Relaxed structures from a DFT study of the gas-phase abstraction SiH3N(CH3)2 + O → SiH2N(CH3)2 + OH

They can include metastable forms and fragments. Learned potentials proposed many of the starting structures.

The products' complex (2 C, 9 H, 1 N, 1 O and 1 Si atoms, triplet), relaxed in ωB97X-D3(BJ):
14
pbc="F F F"
C -0.039 -0.117 -1.451
H 0.067 -1.115 -1.916
H -0.935 0.367 -1.866
H 0.84 0.488 -1.734
N -0.141 -0.202 0.003
C 1.019 -0.834 0.623
H 1.929 -0.247 0.407
H 0.89 -0.874 1.714
H 1.177 -1.863 0.251
Si -1.705 -0.378 0.739
H -1.525 -0.09 2.193
H 0.299 1.671 0.423
H -2.595 0.632 0.095
O 0.721 2.563 0.518
